Relaxed structures from a DFT study of the etch step (*N)2(*NH)Si(OH) + HCl(g) → (*N)2SiCl(OH)···*NH2 (HCl adding across the Si-N back bond (to *NH)) on β-Si3N4(0001) with 6.0 OH and 6.0 NH per nm²

They can include metastable forms, forms that only their symmetry keeps from distorting, and reference structures, such as a clean host or a free molecule. Many lattices were held, and may come from another functional. Learned potentials proposed many of the starting structures, and made any amorphous part.

A slab (1 Cl, 37 H, 60 N, 9 O and 45 Si atoms), relaxed in r2SCAN+rVV10 with the first 60 atoms held:
152
Lattice="13.1581 0 0 -6.5791 11.3953 0 0 0 25" pbc="T T F"
H 10.907 0.976 6
H 6.859 1.361 6
H 1.971 1.461 6
H 4.328 4.775 6
H 0.28 5.159 6
H 8.55 5.26 6
H -2.251 8.573 6
H 6.859 8.958 6
H 1.971 9.058 6
H 4.546 1.866 6.36
H -0.657 2.727 6.36
H 9.269 3.005 6.359
H -2.033 5.664 6.36
H 5.922 6.525 6.36
H 2.689 6.803 6.359
H 4.546 9.463 6.36
H -0.657 10.323 6.36
H -3.89 10.602 6.359
N 8.772 0 7.197
Si 10.487 0.212 7.197
Si 7.731 1.379 7.197
Si 1.52 2.207 7.197
N -0.203 2.392 7.197
N 4.609 2.426 7.197
N 8.752 2.779 7.197
N 2.193 3.798 7.197
Si 3.908 4.011 7.197
Si 1.152 5.177 7.197
Si 8.099 6.006 7.197
N -1.97 6.225 7.197
N 6.376 6.191 7.197
N 2.173 6.577 7.197
N -4.386 7.597 7.197
Si -2.672 7.809 7.197
Si 7.731 8.975 7.197
Si 1.52 9.804 7.197
N -0.203 9.989 7.197
N 4.609 10.023 7.197
N -4.406 10.375 7.197
N 4.386 0 8.649
N 10.985 1.02 8.649
N 1.97 1.372 8.649
N 6.783 1.406 8.649
Si 5.059 1.591 8.649
Si -1.152 2.42 8.649
Si 9.251 3.586 8.649
N -2.193 3.799 8.649
N 4.406 4.818 8.649
N 0.203 5.205 8.649
N 8.549 5.171 8.649
Si -1.52 5.389 8.649
Si 5.427 6.218 8.649
Si 2.672 7.384 8.649
N 4.386 7.597 8.649
N -2.173 8.617 8.649
N 1.97 8.969 8.649
N 6.782 9.003 8.649
Si 5.059 9.188 8.649
Si -1.152 10.017 8.649
Si -3.908 11.183 8.649
N 8.772 0.001 10.118
Si 10.49 0.194 10.097
Si 7.737 1.389 10.099
Si 1.521 2.213 10.095
N -0.214 2.404 10.108
N 4.609 2.409 10.098
N 8.77 2.788 10.1
N 2.196 3.802 10.11
Si 3.918 3.999 10.094
Si 1.164 5.191 10.091
Si 8.084 6.008 10.096
N -1.964 6.207 10.097
N 6.359 6.19 10.097
N 2.183 6.592 10.103
N -4.382 7.591 10.105
Si -2.667 7.798 10.098
Si 7.737 8.976 10.099
Si 1.5 9.805 10.1
N -0.223 10 10.1
N 4.618 10.009 10.102
N -4.404 10.387 10.099
N 1.957 1.382 11.547
N 6.79 1.433 11.545
Si -1.203 2.413 11.52
N 4.418 4.799 11.541
N 0.214 5.199 11.541
N 8.519 5.168 11.545
N -2.161 8.591 11.544
N 1.936 8.973 11.548
N 6.797 8.97 11.538
N 10.983 1.009 11.553
Si 5.069 1.582 11.561
Si 9.231 3.603 11.567
Si -1.506 5.401 11.563
Si 5.418 6.212 11.563
Si 2.667 7.414 11.567
Si 5.087 9.185 11.571
Si -1.17 10.003 11.567
Si -3.926 11.179 11.575
N -2.194 3.805 11.674
N 4.384 7.597 11.66
N -2.204 11.394 11.662
N 4.578 10.074 12.933
N -4.459 10.317 12.942
Si 10.448 0.21 13.019
Si 7.718 1.356 13.013
Si 1.644 2.202 13.024
N -0.167 2.389 13.037
N 4.549 2.451 12.957
N 8.751 2.728 12.967
Si 3.893 4.034 13.002
Si 1.154 5.175 12.998
Si 8.114 6.012 13.014
N 6.407 6.203 12.976
N -2.004 6.251 12.969
N 2.162 6.547 12.971
Si -2.697 7.833 13.017
Si 7.712 8.937 13.023
Si 1.535 9.809 13.021
N -0.17 10.011 12.963
N 8.753 0 13.116
N 2.186 3.813 13.092
N 8.774 7.581 13.103
H -0.595 1.644 13.622
H -0.385 3.234 13.596
H -2.491 5.633 13.623
H 6.11 6.923 13.641
H 4.17 1.833 13.675
H 9.503 2.659 13.654
H 2.918 6.479 13.655
H -0.492 10.694 13.65
H 4.548 9.515 13.781
H -3.929 10.527 13.782
H 5.238 5.221 14.246
H -0.587 5.688 14.228
O 10.936 1.135 14.27
O 6.754 1.321 14.328
O 2.131 1.405 14.327
H 6.064 2 14.313
H 8.429 4.243 14.275
O 4.325 4.891 14.317
O 0.147 5.048 14.28
O 8.652 5.186 14.316
H 1.81 8.071 14.333
O -2.239 8.665 14.337
O 6.722 8.816 14.301
H -1.318 8.962 14.29
O 2.03 9.012 14.349
H 1.47 0.89 14.879
H 6.608 9.63 14.859
H 11.527 0.715 14.967
Cl 13.138 0.014 15.821

A slab (1 Cl, 37 H, 60 N, 9 O and 45 Si atoms), relaxed in r2SCAN+rVV10 with the first 60 atoms held:
152
Lattice="13.1581 0 0 -6.5791 11.3953 0 0 0 25" pbc="T T F"
H 10.907 0.976 6
H 6.859 1.361 6
H 1.971 1.461 6
H 4.328 4.775 6
H 0.28 5.159 6
H 8.55 5.26 6
H -2.251 8.573 6
H 6.859 8.958 6
H 1.971 9.058 6
H 4.546 1.866 6.36
H -0.657 2.727 6.36
H 9.269 3.005 6.359
H -2.033 5.664 6.36
H 5.922 6.525 6.36
H 2.689 6.803 6.359
H 4.546 9.463 6.36
H -0.657 10.323 6.36
H -3.89 10.602 6.359
N 8.772 0 7.197
Si 10.487 0.212 7.197
Si 7.731 1.379 7.197
Si 1.52 2.207 7.197
N -0.203 2.392 7.197
N 4.609 2.426 7.197
N 8.752 2.779 7.197
N 2.193 3.798 7.197
Si 3.908 4.011 7.197
Si 1.152 5.177 7.197
Si 8.099 6.006 7.197
N -1.97 6.225 7.197
N 6.376 6.191 7.197
N 2.173 6.577 7.197
N -4.386 7.597 7.197
Si -2.672 7.809 7.197
Si 7.731 8.975 7.197
Si 1.52 9.804 7.197
N -0.203 9.989 7.197
N 4.609 10.023 7.197
N -4.406 10.375 7.197
N 4.386 0 8.649
N 10.985 1.02 8.649
N 1.97 1.372 8.649
N 6.783 1.406 8.649
Si 5.059 1.591 8.649
Si -1.152 2.42 8.649
Si 9.251 3.586 8.649
N -2.193 3.799 8.649
N 4.406 4.818 8.649
N 0.203 5.205 8.649
N 8.549 5.171 8.649
Si -1.52 5.389 8.649
Si 5.427 6.218 8.649
Si 2.672 7.384 8.649
N 4.386 7.597 8.649
N -2.173 8.617 8.649
N 1.97 8.969 8.649
N 6.782 9.003 8.649
Si 5.059 9.188 8.649
Si -1.152 10.017 8.649
Si -3.908 11.183 8.649
Si 10.485 0.204 10.098
Si 7.74 1.391 10.095
Si 1.503 2.21 10.094
N -0.221 2.391 10.1
N 4.61 2.409 10.097
N 8.76 2.795 10.098
N 2.193 3.799 10.124
Si 3.913 3.998 10.098
Si 1.162 5.193 10.1
Si 8.085 6.006 10.096
N -1.961 6.206 10.102
N 6.36 6.197 10.098
N 2.192 6.589 10.1
N -4.383 7.595 10.12
Si -2.662 7.793 10.096
Si 7.739 8.981 10.099
Si 1.506 9.804 10.099
N -0.22 9.993 10.097
N 4.62 10.014 10.101
N -4.393 10.383 10.099
N 2.187 11.393 10.108
N 10.951 1.022 11.54
N 1.957 1.374 11.541
N 6.796 1.436 11.543
N 4.419 4.794 11.549
N 8.525 5.176 11.548
N -2.159 8.593 11.547
N 1.943 8.97 11.548
Si -3.903 11.2 11.55
Si 5.08 1.589 11.557
Si -1.172 2.399 11.562
Si 9.245 3.603 11.563
N 0.225 5.228 11.553
Si -1.495 5.379 11.565
Si 5.414 6.21 11.559
Si 2.672 7.406 11.567
N 6.804 9.016 11.56
Si 5.077 9.204 11.574
Si -1.154 10.001 11.562
N -2.194 3.799 11.659
N 4.393 7.606 11.662
N -2.188 11.393 11.658
N -0.155 2.403 12.934
N 4.592 10.098 12.94
Si 10.462 0.238 13.016
Si 7.727 1.363 13.01
Si 1.528 2.226 12.99
N 4.563 2.443 12.962
N 8.748 2.745 12.974
Si 3.894 4.023 13.016
Si 1.151 5.154 13.025
Si 8.122 6.021 13.008
N -2.004 6.238 12.97
N 6.418 6.224 12.962
N 2.188 6.521 12.962
Si -2.671 7.812 13.009
Si 7.739 8.961 13.008
Si 1.551 9.814 13.018
N -0.162 10.015 12.968
N -4.379 10.339 12.986
N 8.759 0.007 13.11
N -4.371 7.604 13.138
N 2.198 3.793 13.162
H 4.118 1.819 13.635
H 9.517 2.652 13.641
H -2.462 5.616 13.639
H 2.946 6.457 13.644
H 6.099 6.933 13.622
H -3.56 10.169 13.577
H -0.457 10.741 13.622
H -0.568 2.886 13.727
H 4.572 9.552 13.794
H 1.963 0.352 14.004
H 6.028 1.974 14.25
H 8.452 4.249 14.247
H 5.284 5.193 14.228
H -1.31 9.021 14.224
O 10.825 1.136 14.326
O 2.027 1.308 14.277
O 6.743 1.32 14.315
O 4.368 4.882 14.321
O 0.191 5.137 14.341
O 8.637 5.202 14.323
H -0.536 5.777 14.274
H 1.843 8.046 14.278
O -2.226 8.696 14.31
O 6.707 8.93 14.288
O 2.038 8.994 14.338
H 11.65 0.991 14.816
H 7.114 8.894 15.159
H 1.001 1.131 15.554
Cl 0.065 0.75 16.42

A slab (1 Cl, 37 H, 60 N, 9 O and 45 Si atoms), relaxed in r2SCAN+rVV10 with the first 60 atoms held:
152
Lattice="13.1581 0 0 -6.5791 11.3953 0 0 0 25" pbc="T T F"
H 10.907 0.976 6
H 6.859 1.361 6
H 1.971 1.461 6
H 4.328 4.775 6
H 0.28 5.159 6
H 8.55 5.26 6
H -2.251 8.573 6
H 6.859 8.958 6
H 1.971 9.058 6
H 4.546 1.866 6.36
H -0.657 2.727 6.36
H 9.269 3.005 6.359
H -2.033 5.664 6.36
H 5.922 6.525 6.36
H 2.689 6.803 6.359
H 4.546 9.463 6.36
H -0.657 10.323 6.36
H -3.89 10.602 6.359
N 8.772 0 7.197
Si 10.487 0.212 7.197
Si 7.731 1.379 7.197
Si 1.52 2.207 7.197
N -0.203 2.392 7.197
N 4.609 2.426 7.197
N 8.752 2.779 7.197
N 2.193 3.798 7.197
Si 3.908 4.011 7.197
Si 1.152 5.177 7.197
Si 8.099 6.006 7.197
N -1.97 6.225 7.197
N 6.376 6.191 7.197
N 2.173 6.577 7.197
N -4.386 7.597 7.197
Si -2.672 7.809 7.197
Si 7.731 8.975 7.197
Si 1.52 9.804 7.197
N -0.203 9.989 7.197
N 4.609 10.023 7.197
N -4.406 10.375 7.197
N 4.386 0 8.649
N 10.985 1.02 8.649
N 1.97 1.372 8.649
N 6.783 1.406 8.649
Si 5.059 1.591 8.649
Si -1.152 2.42 8.649
Si 9.251 3.586 8.649
N -2.193 3.799 8.649
N 4.406 4.818 8.649
N 0.203 5.205 8.649
N 8.549 5.171 8.649
Si -1.52 5.389 8.649
Si 5.427 6.218 8.649
Si 2.672 7.384 8.649
N 4.386 7.597 8.649
N -2.173 8.617 8.649
N 1.97 8.969 8.649
N 6.782 9.003 8.649
Si 5.059 9.188 8.649
Si -1.152 10.017 8.649
Si -3.908 11.183 8.649
Si 10.488 0.2 10.094
Si 7.737 1.388 10.095
Si 1.51 2.212 10.097
N -0.22 2.387 10.104
N 4.612 2.409 10.097
N 8.766 2.786 10.095
N 2.193 3.803 10.109
Si 3.912 3.999 10.096
Si 1.162 5.192 10.098
Si 8.085 6.009 10.094
N -1.965 6.202 10.101
N 6.36 6.196 10.097
N 2.188 6.593 10.101
N -4.381 7.594 10.108
Si -2.663 7.792 10.097
Si 7.743 8.982 10.095
Si 1.5 9.802 10.099
N -0.224 9.997 10.101
N 4.62 10.012 10.102
N -4.4 10.39 10.102
N 2.19 11.392 10.124
N 1.967 1.392 11.545
N 6.789 1.425 11.542
Si 9.25 3.604 11.549
N 4.421 4.795 11.543
N 0.22 5.226 11.547
N 8.523 5.168 11.539
N -2.159 8.588 11.546
N 6.803 8.989 11.542
N 10.966 1.014 11.552
Si 5.064 1.584 11.561
Si -1.152 2.401 11.574
Si -1.497 5.383 11.566
Si 5.417 6.207 11.56
Si 2.668 7.403 11.567
N 1.94 8.972 11.552
Si 5.092 9.185 11.564
Si -1.174 10.002 11.564
Si -3.932 11.2 11.574
N -2.188 3.792 11.669
N 4.388 7.601 11.665
N -2.205 11.392 11.668
N 4.593 10.074 12.945
Si 10.447 0.205 12.975
Si 7.715 1.361 13.001
Si 1.546 2.218 13.014
N -0.152 2.357 12.964
N 4.573 2.446 12.971
N 8.749 2.731 12.951
Si 3.892 4.024 13.008
Si 1.149 5.154 13.015
Si 8.12 6.009 13.004
N -2.004 6.243 12.969
N 6.415 6.208 12.966
N 2.176 6.535 12.97
Si -2.687 7.819 13.013
Si 7.729 8.937 13.011
Si 1.528 9.802 13.019
N -0.173 10.016 12.967
N -4.452 10.33 12.958
N 2.198 3.806 13.109
N -4.377 7.581 13.109
N 2.175 11.394 13.149
H 4.106 1.827 13.636
H 9.518 2.689 13.615
H -2.464 5.622 13.636
H 2.947 6.438 13.633
H 6.108 6.913 13.638
H -0.487 10.717 13.639
H 4.355 9.464 13.723
H -3.783 10.399 13.722
H -0.551 2.863 13.75
H 6.018 1.969 14.238
H 8.407 4.234 14.24
H 5.267 5.201 14.235
O 6.758 1.342 14.325
O 2.147 1.459 14.329
O 4.348 4.892 14.314
O 0.184 5.121 14.328
O 8.638 5.174 14.312
H -0.545 5.76 14.256
H 1.875 8.037 14.264
O -2.239 8.673 14.328
O 6.76 8.794 14.318
H -1.319 8.979 14.265
O 2.044 8.992 14.337
O 10.874 1.063 14.365
H 1.607 0.76 14.722
H 6.496 9.602 14.782
H 10.177 0.949 15.027
H 12.136 0.57 15.225
Cl 13.013 0.031 16.086

A slab (1 Cl, 37 H, 60 N, 9 O and 45 Si atoms), relaxed in r2SCAN+rVV10 with the first 60 atoms held:
152
Lattice="13.1581 0 0 -6.5791 11.3953 0 0 0 25" pbc="T T F"
H 10.907 0.976 6
H 6.859 1.361 6
H 1.971 1.461 6
H 4.328 4.775 6
H 0.28 5.159 6
H 8.55 5.26 6
H -2.251 8.573 6
H 6.859 8.958 6
H 1.971 9.058 6
H 4.546 1.866 6.36
H -0.657 2.727 6.36
H 9.269 3.005 6.359
H -2.033 5.664 6.36
H 5.922 6.525 6.36
H 2.689 6.803 6.359
H 4.546 9.463 6.36
H -0.657 10.323 6.36
H -3.89 10.602 6.359
N 8.772 0 7.197
Si 10.487 0.212 7.197
Si 7.731 1.379 7.197
Si 1.52 2.207 7.197
N -0.203 2.392 7.197
N 4.609 2.426 7.197
N 8.752 2.779 7.197
N 2.193 3.798 7.197
Si 3.908 4.011 7.197
Si 1.152 5.177 7.197
Si 8.099 6.006 7.197
N -1.97 6.225 7.197
N 6.376 6.191 7.197
N 2.173 6.577 7.197
N -4.386 7.597 7.197
Si -2.672 7.809 7.197
Si 7.731 8.975 7.197
Si 1.52 9.804 7.197
N -0.203 9.989 7.197
N 4.609 10.023 7.197
N -4.406 10.375 7.197
N 4.386 0 8.649
N 10.985 1.02 8.649
N 1.97 1.372 8.649
N 6.783 1.406 8.649
Si 5.059 1.591 8.649
Si -1.152 2.42 8.649
Si 9.251 3.586 8.649
N -2.193 3.799 8.649
N 4.406 4.818 8.649
N 0.203 5.205 8.649
N 8.549 5.171 8.649
Si -1.52 5.389 8.649
Si 5.427 6.218 8.649
Si 2.672 7.384 8.649
N 4.386 7.597 8.649
N -2.173 8.617 8.649
N 1.97 8.969 8.649
N 6.782 9.003 8.649
Si 5.059 9.188 8.649
Si -1.152 10.017 8.649
Si -3.908 11.183 8.649
N 8.771 0 10.118
Si 10.491 0.198 10.096
Si 7.743 1.394 10.097
Si 1.506 2.21 10.091
N -0.218 2.393 10.096
N 4.616 2.41 10.1
N 8.767 2.794 10.102
N 2.196 3.796 10.122
Si 3.917 3.998 10.098
Si 1.161 5.186 10.101
Si 8.084 6.006 10.101
N -1.96 6.213 10.101
N 6.357 6.196 10.099
N 2.185 6.588 10.101
N 8.768 7.596 10.115
Si -2.67 7.799 10.097
Si 7.738 8.986 10.098
Si 1.504 9.806 10.097
N -0.221 9.994 10.098
N 4.611 10.005 10.099
N -4.395 10.388 10.098
N 10.994 0.993 11.547
N 1.952 1.372 11.54
N 6.804 1.43 11.548
N 4.419 4.795 11.549
N -2.195 8.619 11.538
N 1.943 8.972 11.547
N 6.797 9.036 11.549
Si 5.087 1.589 11.561
Si -1.169 2.405 11.554
Si 9.25 3.612 11.567
N 0.225 5.205 11.556
N 8.524 5.178 11.552
Si -1.499 5.394 11.569
Si 5.42 6.208 11.565
Si 2.662 7.402 11.565
Si 5.076 9.186 11.564
Si -1.166 10.001 11.56
Si -3.905 11.195 11.557
N 4.391 0.005 11.662
N -2.187 3.8 11.654
N 4.384 7.597 11.665
N -1.985 6.288 12.929
Si 10.47 0.225 13.016
Si 7.738 1.361 13.014
Si 1.536 2.224 12.98
N -0.162 2.408 12.95
N 4.573 2.447 12.965
N 8.762 2.735 12.967
Si 3.901 4.023 13.014
Si 1.146 5.154 13.019
Si 8.133 6.021 13.026
N 6.421 6.226 12.964
N 2.174 6.526 12.971
Si -2.688 7.824 13.01
Si 7.727 8.964 13.018
Si 1.534 9.815 13.012
N -0.167 10.014 12.962
N 4.569 10.044 12.972
N -4.402 10.352 12.984
N 8.773 -0.001 13.135
N -4.388 7.613 13.135
N 2.202 3.793 13.157
H 4.136 1.82 13.64
H 9.521 2.666 13.646
H -0.506 3.082 13.633
H 2.946 6.442 13.634
H 6.115 6.939 13.629
H 4.095 9.424 13.631
H -3.605 10.204 13.61
H -0.481 10.713 13.636
H -1.925 5.776 13.802
H 1.895 0.389 14.133
H 5.27 5.213 14.24
H 6.008 9.562 14.233
O 10.896 1.087 14.336
O 6.758 1.319 14.32
O 2.031 1.353 14.299
H 6.049 1.98 14.263
H 8.421 4.251 14.28
O 4.355 4.89 14.321
O 0.13 5.129 14.305
O 8.607 5.2 14.347
H 1.846 8.04 14.254
O -2.253 8.703 14.317
O 6.746 8.934 14.32
H -1.318 8.962 14.287
O 2.061 8.986 14.316
H 11.825 1.353 14.365
H 0.43 4.62 15.075
H 1.249 2.024 15.644
Cl 0.47 2.703 16.473

A slab (1 Cl, 37 H, 60 N, 9 O and 45 Si atoms), relaxed in r2SCAN+rVV10 with the first 60 atoms held:
152
Lattice="13.1581 0 0 -6.5791 11.3953 0 0 0 25" pbc="T T F"
H 10.907 0.976 6
H 6.859 1.361 6
H 1.971 1.461 6
H 4.328 4.775 6
H 0.28 5.159 6
H 8.55 5.26 6
H -2.251 8.573 6
H 6.859 8.958 6
H 1.971 9.058 6
H 4.546 1.866 6.36
H -0.657 2.727 6.36
H 9.268 3.005 6.359
H -2.033 5.664 6.36
H 5.922 6.525 6.36
H 2.69 6.803 6.359
H 4.546 9.463 6.36
H -0.657 10.323 6.36
H -3.89 10.602 6.359
N 8.772 0 7.197
Si 10.487 0.212 7.197
Si 7.731 1.378 7.197
Si 1.52 2.207 7.197
N -0.203 2.392 7.197
N 4.609 2.426 7.197
N 8.752 2.779 7.197
N 2.193 3.798 7.197
Si 3.908 4.011 7.197
Si 1.152 5.177 7.197
Si 8.099 6.006 7.197
N -1.97 6.225 7.197
N 6.376 6.19 7.197
N 2.173 6.577 7.197
N -4.386 7.597 7.197
Si -2.672 7.809 7.197
Si 7.731 8.975 7.197
Si 1.52 9.804 7.197
N -0.203 9.989 7.197
N 4.609 10.023 7.197
N -4.406 10.375 7.197
N 4.386 0 8.649
N 10.985 1.02 8.649
N 1.97 1.372 8.649
N 6.782 1.406 8.649
Si 5.059 1.591 8.649
Si -1.152 2.42 8.649
Si 9.251 3.586 8.649
N -2.193 3.798 8.649
N 4.406 4.818 8.649
N 0.203 5.205 8.649
N 8.549 5.171 8.649
Si -1.52 5.39 8.649
Si 5.427 6.218 8.649
Si 2.672 7.384 8.649
N 4.386 7.597 8.649
N -2.173 8.617 8.649
N 1.97 8.969 8.649
N 6.782 9.003 8.649
Si 5.059 9.188 8.649
Si -1.152 10.017 8.649
Si -3.908 11.183 8.649
Si 10.503 0.191 10.101
Si 7.747 1.375 10.088
Si 1.518 2.189 10.15
N -0.218 2.405 10.102
N 4.619 2.415 10.089
N 8.759 2.784 10.091
N 2.188 3.784 10.124
Si 3.906 3.997 10.095
Si 1.159 5.176 10.095
Si 8.071 6.012 10.097
N -1.966 6.221 10.087
N 6.346 6.186 10.106
N 2.178 6.582 10.094
N 8.769 7.597 10.12
Si -2.669 7.805 10.098
Si 7.743 8.993 10.098
Si 1.505 9.797 10.1
N -0.218 9.993 10.099
N 4.625 10.004 10.105
N -4.389 10.391 10.1
N 2.208 11.385 10.12
N 6.82 1.4 11.535
Si 5.102 1.598 11.544
Si -1.231 2.454 11.488
Si 9.205 3.614 11.548
N 4.356 4.803 11.548
N 0.208 5.201 11.544
N 8.486 5.173 11.55
Si -1.512 5.408 11.542
N -2.153 8.586 11.549
N 1.939 8.956 11.549
N 4.397 0.015 11.643
N 11.015 0.998 11.567
N 1.903 1.348 11.634
N 10.917 3.833 11.597
Si 5.392 6.181 11.57
Si 2.664 7.384 11.559
N 6.807 9.016 11.55
Si 5.089 9.166 11.561
Si -1.167 10.008 11.563
Si -3.905 11.193 11.577
N 4.382 7.589 11.659
N 4.668 2.501 12.917
N -4.321 10.249 12.933
Si 10.48 0.19 13.02
Si 7.74 1.341 13.004
N -0.31 2.656 12.995
N 8.764 2.717 12.95
Si 3.825 3.976 13.004
Si 1.17 5.113 13.005
Si 8.09 6.001 13.025
N -2.021 6.237 12.958
N 6.387 6.196 12.98
N 2.191 6.486 12.955
Si -2.697 7.819 13.017
Si 7.753 8.94 13.011
Si 1.532 9.8 13.012
N -0.167 10.015 12.97
N 4.565 10.009 12.971
N 2.205 11.379 13.131
Si 1.44 2.003 13.237
N 2.116 3.686 13.161
N 8.767 7.566 13.15
H -0.433 3.607 13.358
H 4.3 1.873 13.64
H -2.498 5.615 13.613
H 2.96 6.398 13.622
H 4.058 9.385 13.602
H -0.478 10.718 13.643
H -0.882 2.119 13.659
H 9.502 2.702 13.652
H 6.074 6.899 13.651
H -3.643 10.299 13.689
O 0.51 0.739 13.958
H -0.56 5.797 14.175
H 6 9.546 14.157
H 1.07 0.031 14.294
O 10.993 1.014 14.346
O 6.788 1.298 14.328
H 6.088 1.968 14.317
H 8.372 4.232 14.299
O 4.251 4.873 14.309
O 0.144 5.131 14.286
H 5.18 5.15 14.265
O 8.624 5.167 14.325
H 1.866 8.018 14.256
O -2.22 8.644 14.338
H -1.307 8.966 14.266
O 2.067 8.967 14.312
O 6.762 8.954 14.309
H 11.889 0.732 14.622
Cl 2.858 1.467 14.962
